Relaxed structures from a DFT study of P on Ga's site at the As core of the 90° Shockley partial in GaAs (F-43m)

They can include metastable forms and reference structures, such as a clean host or a free molecule. Learned potentials proposed many of the starting structures, and made any amorphous part.

The defect in the dipole's cell (As288Ga287P, charge -1, net moment 1 μB), relaxed in r2SCAN:
576
Lattice="19.6274 -19.6999 0.0151 21.968 19.6999 -0.0305 0 0 16.0337" pbc="T T T"
As 22.625 -13.536 0.005
Ga 17.979 -12.741 0.007
As 10.977 -10.3 0.01
As 17.954 -10.277 0.005
Ga 20.278 -9.448 0.004
As 20.315 -6.989 0.006
As 27.193 -6.99 -0.002
Ga 22.632 -6.156 0.003
Ga 29.495 -6.207 0.009
Ga 8.6 -6.124 0.011
As 29.543 -3.77 0.018
As 8.51 -3.665 0.013
As 22.747 -3.699 0.007
Ga 3.819 -2.864 0.007
Ga 18.189 -2.877 0.001
Ga 25.062 -2.862 0.001
As 18.526 -0.431 0.001
As 25.33 -0.409 0.005
As 38.205 -0.388 0.005
Ga 1.128 0.425 0.013
As 35.466 2.664 -0.003
As 21.13 2.869 -0.002
As 28.092 2.859 0.01
As 14.357 3.001 -0.01
Ga 30.5 3.616 0.049
Ga 16.64 3.75 -0.002
Ga 23.46 3.706 0.002
As 30.566 6.099 0.021
As 16.71 6.185 -0.001
As 23.575 6.163 -0.004
Ga 32.92 6.893 -0.017
Ga 19.002 6.994 -0.008
Ga 25.903 6.983 0.002
As 19.023 9.441 -0.012
As 25.942 9.443 -0.008
Ga 14.433 10.216 0.015
Ga 21.319 10.267 -0.016
Ga 28.27 10.261 0
As 14.406 12.652 0.046
As 28.248 12.726 -0.014
Ga 23.586 13.545 -0.023
Ga 31.826 -2.973 0.095
As 3.463 -0.412 0.073
Ga 7.917 0.401 0.054
As 32.18 -0.582 0.266
Ga 13.889 0.618 0.271
Ga 11.645 0.611 1.304
As 12.243 -3.578 1.85
As 34.769 -0.442 1.793
Ga 12.179 -6.063 1.938
As 10.968 2.934 1.895
Ga 8.71 7.028 1.943
As 16.996 -16.81 2.025
Ga 19.301 -15.98 2.016
As 19.17 -13.533 2.01
As 26.052 -13.496 1.986
Ga 14.456 -12.781 2.012
Ga 21.477 -12.712 2.007
As 14.459 -10.291 2.001
As 21.437 -10.26 2.006
As 28.317 -10.239 1.985
Ga 16.792 -9.45 2.011
Ga 30.629 -9.477 1.994
Ga 9.817 -9.413 2.016
Ga 23.74 -9.429 2.006
As 16.835 -6.98 2.017
As 23.765 -6.979 2.006
As 30.627 -7.047 1.998
As 9.832 -6.915 2.008
Ga 19.172 -6.161 2.013
Ga 26.07 -6.168 2
As 5.033 -3.667 2.019
As 19.297 -3.701 2.022
As 26.153 -3.716 2.002
Ga 21.632 -2.863 2.013
Ga 28.454 -2.918 2.004
Ga 35.144 -2.89 1.951
Ga 14.686 -2.816 1.979
As 28.694 -0.464 1.965
As 21.907 -0.41 2.024
Ga 17.499 0.405 2.036
Ga 24.233 0.438 2.007
Ga 39.326 0.455 2.027
As 4.245 2.877 1.997
As 17.712 2.863 2.003
As 24.599 2.881 2.012
Ga 34.117 3.463 2.028
Ga 20.013 3.696 2.007
Ga 26.967 3.693 2.026
Ga 6.498 3.763 1.958
Ga 13.21 3.824 1.967
As 34.101 5.997 1.969
As 13.269 6.244 1.996
As 20.125 6.153 1.997
As 27.066 6.157 2.011
Ga 29.42 6.945 2.032
Ga 15.575 6.986 2.002
Ga 22.432 6.988 2.001
As 15.585 9.421 2.009
As 22.471 9.448 1.992
As 29.456 9.431 2.006
Ga 17.87 10.252 1.988
Ga 24.785 10.276 1.995
As 17.833 12.702 1.974
As 24.764 12.737 1.986
Ga 20.118 13.53 1.977
Ga 27.083 13.571 1.992
As 20.013 15.989 1.965
Ga 22.296 16.815 1.967
As 21.994 19.275 1.97
Ga 32.906 -6.21 2.073
As 32.88 -3.764 2.135
Ga 7.354 -2.793 2.059
As 15.208 -0.405 2.061
Ga 4.663 0.429 2.062
As 31.669 2.718 2.067
As 7.044 -0.337 2.2
Ga 31.019 0.3 2.226
As 11.755 -0.364 3.633
Ga 35.925 0.419 3.824
Ga 11.195 -2.755 3.91
Ga 9.858 3.809 3.924
As 9.848 6.242 3.94
As 20.447 -16.821 4.02
Ga 22.738 -15.991 4.021
As 15.686 -13.533 4.015
As 22.621 -13.54 4.012
Ga 18.006 -12.713 4.015
Ga 24.913 -12.714 4.006
As 10.983 -10.291 4.01
As 17.974 -10.257 4.012
As 24.869 -10.269 4.006
Ga 27.165 -9.466 3.994
Ga 13.302 -9.406 3.997
Ga 20.293 -9.437 4.011
As 20.329 -6.982 4.012
As 27.163 -7.034 4.002
As 13.323 -6.913 3.978
Ga 29.472 -6.314 3.999
Ga 15.679 -6.119 4.02
Ga 22.643 -6.15 4.01
Ga 8.678 -6.01 4.019
As 29.467 -3.903 3.985
As 15.776 -3.651 4.033
As 22.759 -3.696 4.012
As 36.252 -3.741 3.965
As 8.705 -3.5 4.026
Ga 3.795 -2.874 4.011
Ga 18.158 -2.856 4.026
Ga 25.074 -2.869 4.008
As 3.463 -0.418 4.013
As 25.332 -0.417 4.008
As 38.237 -0.432 3.989
Ga 1.149 0.425 3.996
Ga 14.052 0.394 4.048
Ga 27.642 0.397 3.955
As 28.135 2.828 4.026
As 35.453 2.839 4
As 14.28 2.87 3.956
As 21.138 2.873 4.016
As 7.575 3.003 3.99
Ga 16.576 3.679 3.999
Ga 23.467 3.712 4.016
Ga 37.761 3.718 3.986
As 16.681 6.133 4.001
As 30.591 6.073 4.045
As 23.585 6.173 4.006
Ga 32.938 6.905 3.985
Ga 12.139 7.03 3.998
Ga 18.977 6.964 3.997
Ga 25.914 7.001 4.009
As 19.011 9.417 3.987
As 12.132 9.457 4.002
As 25.964 9.469 3.999
Ga 14.44 10.218 4.01
Ga 21.307 10.255 3.992
Ga 28.298 10.305 4
As 14.427 12.65 4.027
As 21.277 12.712 3.982
As 28.308 12.788 3.992
Ga 16.694 13.508 3.982
Ga 23.577 13.537 3.986
As 23.467 15.991 3.977
Ga 18.88 16.808 3.98
As 18.5 -0.41 4.094
Ga 20.84 0.422 4.061
Ga 30.572 3.575 4.084
Ga 31.687 -3.027 4.16
Ga 8.076 0.614 4.288
As 31.176 -0.63 4.629
Ga 10.313 0.602 5.329
As 28.914 -0.599 5.786
As 34.858 -0.471 5.803
As 10.939 2.928 5.905
As 16.976 -16.819 6.022
Ga 19.282 -15.988 6.025
As 19.169 -13.534 6.022
As 26.046 -13.497 6.025
Ga 14.506 -12.704 6.017
Ga 21.476 -12.715 6.02
As 21.438 -10.26 6.018
As 14.486 -10.237 6.003
As 28.312 -10.249 6
Ga 30.614 -9.466 6.024
Ga 9.819 -9.41 6.016
Ga 16.818 -9.425 6.015
Ga 23.74 -9.432 6.01
As 16.858 -6.966 6.011
As 23.766 -6.983 6.014
As 30.61 -7.037 6.027
As 9.831 -6.914 6.02
Ga 32.912 -6.283 6.048
Ga 19.192 -6.151 6.017
Ga 26.073 -6.184 6.011
Ga 12.176 -6.062 6.003
As 5.005 -3.695 6.01
As 19.322 -3.697 6.017
As 26.149 -3.738 6.014
As 12.229 -3.573 6.003
Ga 28.455 -3 5.978
Ga 21.66 -2.86 6.023
Ga 35.101 -2.934 5.957
Ga 7.314 -2.814 6.011
As 21.994 -0.413 6.041
Ga 24.323 0.437 6.04
Ga 39.351 0.435 5.983
As 4.236 2.881 6.016
As 17.685 2.862 6.014
As 24.617 2.886 6.019
Ga 13.229 3.72 5.969
Ga 19.999 3.692 6.011
Ga 26.979 3.695 6.007
Ga 34.244 3.679 6.021
Ga 6.5 3.762 6.02
As 34.157 6.143 5.998
As 13.253 6.171 5.988
As 20.114 6.152 6.005
As 27.073 6.161 6.011
Ga 8.711 7.013 5.962
Ga 15.554 6.96 6.001
Ga 22.424 6.985 6.004
Ga 29.422 6.963 6.023
As 15.577 9.4 6.005
As 22.465 9.443 5.999
As 29.455 9.444 6.006
Ga 17.87 10.227 5.989
Ga 24.778 10.268 5.999
As 17.848 12.672 5.971
As 24.752 12.725 5.992
Ga 20.127 13.524 5.989
Ga 27.068 13.552 5.988
As 20.035 15.979 5.98
Ga 22.311 16.825 5.988
As 22.047 19.289 5.989
As 32.887 -3.855 6.087
Ga 14.64 -2.786 6.059
As 6.759 -0.402 6.093
Ga 4.48 0.418 6.058
Ga 17.311 0.417 6.086
As 31.917 2.81 6.096
As 14.92 -0.334 6.203
Ga 32.613 0.422 6.289
As 10.2 -0.39 7.637
Ga 35.956 0.376 7.805
As 36.253 -3.804 7.941
Ga 10.818 -2.78 7.912
Ga 9.872 3.777 7.926
As 20.436 -16.822 8.035
Ga 22.726 -15.99 8.032
As 15.681 -13.535 8.024
As 22.627 -13.533 8.026
Ga 18.001 -12.71 8.027
Ga 24.909 -12.669 8.017
As 10.983 -10.26 8.029
As 17.973 -10.249 8.024
As 24.883 -10.225 8.017
Ga 13.315 -9.42 8.011
Ga 20.294 -9.43 8.023
Ga 27.188 -9.421 8.004
As 20.334 -6.971 8.026
As 27.212 -6.974 8.016
As 13.357 -6.947 7.989
Ga 29.518 -6.18 8.031
Ga 8.601 -6.126 8.029
Ga 15.706 -6.142 8.018
Ga 22.655 -6.143 8.024
As 8.508 -3.666 8.032
As 15.835 -3.686 8.015
As 22.786 -3.683 8.027
As 29.579 -3.724 8.024
Ga 3.821 -2.864 8.032
Ga 18.195 -2.868 8.024
Ga 25.114 -2.852 8.024
As 18.535 -0.424 8.025
As 25.554 -0.413 7.976
As 38.255 -0.439 7.964
Ga 20.86 0.422 8.019
Ga 27.977 0.414 7.98
As 35.447 2.811 8
As 7.63 2.882 8
As 21.132 2.874 8.015
As 28.193 2.863 7.987
As 14.353 3.001 8.007
Ga 23.462 3.712 8.013
Ga 37.752 3.705 8.002
Ga 16.634 3.754 8.015
As 30.602 6.104 8.019
As 9.839 6.212 7.962
As 16.705 6.188 8.012
As 23.575 6.169 8.011
Ga 12.135 6.993 7.991
Ga 18.997 6.998 8.008
Ga 25.905 6.984 8.01
Ga 32.939 6.951 8.003
As 12.129 9.425 8.002
As 19.02 9.444 8.003
As 25.943 9.445 8.006
Ga 14.437 10.191 8.012
Ga 21.318 10.268 8.003
Ga 28.27 10.266 8.009
As 14.423 12.618 8.027
As 21.286 12.72 7.998
As 28.247 12.73 8
Ga 16.7 13.458 7.97
Ga 23.586 13.547 7.999
As 23.486 16.001 7.996
Ga 18.867 16.795 7.975
As 3.474 -0.412 8.107
Ga 1.143 0.422 8.064
Ga 7.91 0.399 8.076
Ga 30.601 3.614 8.059
Ga 31.906 -3.029 8.151
Ga 13.881 0.618 8.289
As 32.504 -0.637 8.542
Ga 11.64 0.61 9.323
As 34.764 -0.646 9.663
As 12.243 -3.575 9.869
As 10.966 2.932 9.912
As 16.971 -16.824 10.032
Ga 19.277 -15.987 10.037
As 19.167 -13.534 10.03
As 26.047 -13.497 10.006
Ga 14.464 -12.751 10.026
Ga 21.475 -12.71 10.028
As 14.467 -10.268 10.023
As 21.445 -10.254 10.025
As 28.306 -10.244 10.006
Ga 30.61 -9.481 10.02
Ga 9.821 -9.409 10.044
Ga 16.801 -9.436 10.03
Ga 23.749 -9.418 10.025
As 30.603 -7.051 10.032
As 16.845 -6.968 10.036
As 23.787 -6.965 10.026
As 9.833 -6.912 10.031
Ga 19.183 -6.151 10.03
Ga 12.181 -6.06 9.96
Ga 26.096 -6.145 10.023
As 5.031 -3.669 10.043
As 19.317 -3.691 10.038
As 26.211 -3.688 10.028
Ga 35.128 -3.061 9.955
Ga 21.658 -2.853 10.027
Ga 28.527 -2.884 10.045
Ga 14.685 -2.814 9.997
As 21.99 -0.405 10.016
Ga 17.494 0.411 10.049
Ga 24.36 0.426 9.983
Ga 39.264 0.422 10.005
As 4.244 2.875 10.018
As 17.709 2.87 10.019
As 24.625 2.879 10.003
Ga 34.136 3.559 9.999
Ga 20.011 3.703 10.02
Ga 26.991 3.681 10.005
Ga 6.496 3.761 9.978
Ga 13.208 3.822 9.984
As 34.103 6.061 9.998
As 13.267 6.241 10.013
As 20.121 6.16 10.014
As 27.079 6.151 10.005
Ga 8.704 7.024 9.963
Ga 15.573 6.983 10.018
Ga 22.43 6.992 10.016
Ga 29.426 6.96 10.021
As 15.582 9.415 10.022
As 29.457 9.442 10.011
As 22.468 9.451 10.012
Ga 17.869 10.244 10.009
Ga 24.784 10.276 10.011
As 17.832 12.689 9.999
As 24.762 12.736 10.007
Ga 20.115 13.525 9.999
Ga 27.081 13.57 10.012
As 20.01 15.976 9.988
Ga 22.286 16.819 9.993
As 21.959 19.275 10.007
Ga 32.913 -6.343 10.066
As 32.899 -3.94 10.142
Ga 7.353 -2.795 10.081
As 15.205 -0.402 10.077
As 28.932 -0.439 10.066
Ga 4.659 0.426 10.096
As 31.705 2.797 10.112
As 7.041 -0.339 10.226
Ga 31.272 0.371 10.363
As 11.755 -0.365 11.65
Ga 11.195 -2.755 11.929
As 38.054 -0.448 11.936
Ga 35.631 0.315 11.904
Ga 9.858 3.807 11.941
As 20.446 -16.824 12.032
Ga 22.738 -15.988 12.037
As 15.656 -13.567 12.027
As 22.623 -13.536 12.031
Ga 17.983 -12.732 12.031
Ga 24.915 -12.703 12.025
As 10.984 -10.301 12.044
As 17.965 -10.271 12.029
As 24.879 -10.253 12.026
Ga 13.299 -9.411 12.023
Ga 20.287 -9.443 12.029
Ga 27.176 -9.437 12.016
As 20.333 -6.984 12.028
As 27.191 -6.995 12.028
As 13.324 -6.917 12
Ga 29.494 -6.222 12.039
Ga 15.679 -6.121 12.038
Ga 22.65 -6.145 12.027
Ga 8.678 -6.012 12.04
As 36.226 -3.766 12.011
As 15.778 -3.652 12.047
As 22.781 -3.689 12.026
As 8.706 -3.502 12.046
Ga 3.787 -2.875 12.034
Ga 18.16 -2.854 12.035
Ga 25.103 -2.855 12.029
As 3.436 -0.42 12.042
As 25.41 -0.406 12.017
Ga 1.111 0.418 12.025
Ga 20.86 0.42 12.039
Ga 27.743 0.431 12.02
As 35.383 2.775 11.974
As 14.281 2.87 11.972
As 21.145 2.873 12.018
As 28.114 2.87 12.034
As 7.576 3 12.006
Ga 16.576 3.684 12.017
Ga 23.477 3.706 12.013
Ga 37.708 3.675 11.987
As 16.678 6.139 12.023
As 30.571 6.127 12.047
As 9.846 6.238 11.956
As 23.589 6.168 12.013
Ga 32.936 6.891 12.027
Ga 12.136 7.024 12.014
Ga 18.976 6.967 12.018
Ga 25.92 6.992 12.012
As 12.129 9.449 12.018
As 19.007 9.421 12.013
As 25.966 9.462 12.009
Ga 14.443 10.191 12.035
Ga 21.304 10.257 12.015
Ga 28.299 10.301 12.015
As 21.268 12.715 12.009
As 28.308 12.785 12.008
Ga 16.682 13.489 12.007
Ga 23.57 13.536 12.007
As 23.457 15.991 12.001
Ga 18.842 16.81 11.98
As 29.536 -3.785 12.053
Ga 31.818 -3.028 12.142
As 18.513 -0.409 12.091
Ga 14.052 0.395 12.064
Ga 30.507 3.658 12.091
As 14.425 12.611 12.057
As 32.281 -0.66 12.347
Ga 8.081 0.612 12.307
Ga 10.317 0.603 13.346
As 34.466 -0.455 13.919
Ga 39.211 0.422 13.933
As 10.942 2.928 13.922
As 16.966 -16.829 14.008
Ga 19.281 -15.997 14.03
As 19.158 -13.544 14.035
As 26.045 -13.498 14.041
Ga 14.445 -12.791 14.031
Ga 21.469 -12.718 14.036
As 14.457 -10.3 14.021
As 21.436 -10.262 14.034
As 28.309 -10.251 14.016
Ga 16.791 -9.461 14.03
Ga 30.608 -9.469 14.034
Ga 9.818 -9.416 14.041
Ga 23.74 -9.425 14.027
As 16.843 -6.993 14.026
As 23.771 -6.973 14.033
As 30.604 -7.044 14.044
As 9.831 -6.919 14.041
Ga 19.178 -6.167 14.029
Ga 26.079 -6.153 14.032
Ga 12.176 -6.065 14.022
As 5.006 -3.699 14.026
As 19.311 -3.709 14.025
As 26.177 -3.702 14.041
As 12.231 -3.576 14.02
Ga 21.649 -2.869 14.026
Ga 35.053 -2.877 13.973
Ga 7.314 -2.814 14.027
As 21.968 -0.42 14.03
Ga 24.285 0.437 14.014
As 4.239 2.88 14.029
As 17.69 2.862 14.027
As 24.599 2.884 14.028
Ga 34.091 3.418 14.004
Ga 13.232 3.719 13.986
Ga 20.007 3.687 14.021
Ga 26.952 3.709 14.034
Ga 6.502 3.762 14.034
As 34.1 5.971 14.034
As 20.119 6.147 14.02
As 13.256 6.169 14.004
As 27.062 6.169 14.028
Ga 8.709 7.011 13.976
Ga 15.555 6.964 14.028
Ga 22.43 6.977 14.018
Ga 29.408 6.973 14.047
As 15.574 9.405 14.043
As 22.467 9.437 14.014
As 29.45 9.449 14.028
Ga 17.864 10.234 14.017
Ga 24.781 10.26 14.014
As 17.831 12.682 14.008
As 24.753 12.719 14.006
Ga 20.108 13.538 14.012
Ga 27.069 13.546 14.006
As 20 16.003 13.998
Ga 22.286 16.828 14.004
As 21.95 19.286 14.005
Ga 32.908 -6.303 14.077
As 32.879 -3.899 14.13
Ga 28.483 -2.891 14.052
Ga 14.641 -2.787 14.074
As 6.76 -0.403 14.108
As 28.762 -0.446 14.053
Ga 4.481 0.417 14.068
Ga 17.319 0.416 14.09
As 31.643 2.724 14.088
As 14.926 -0.335 14.215
Ga 31.113 0.275 14.242
As 10.206 -0.39 15.652
Ga 10.82 -2.78 15.927
P 35.91 0.277 15.942
Ga 9.875 3.779 15.942
As 20.437 -16.821 16.04
Ga 22.729 -15.992 16.042
As 15.65 -13.591 16.038
Ga 24.906 -12.674 16.032
As 24.876 -10.233 16.032
Ga 13.303 -9.446 16.024
Ga 27.179 -9.432 16.019
As 13.351 -6.966 16.003
Ga 15.698 -6.155 16.031
As 36.196 -3.751 15.968
As 15.829 -3.696 16.028
Ga 20.845 0.419 16.023
Ga 27.646 0.428 16.008
As 7.633 2.883 16.014
Ga 37.777 3.647 16.008
As 9.842 6.214 15.976
Ga 12.139 6.994 16.004
As 12.134 9.426 16.011
As 21.283 12.724 16.009
Ga 16.676 13.497 16
As 23.483 16.001 16.001
Ga 18.817 16.79 16.005
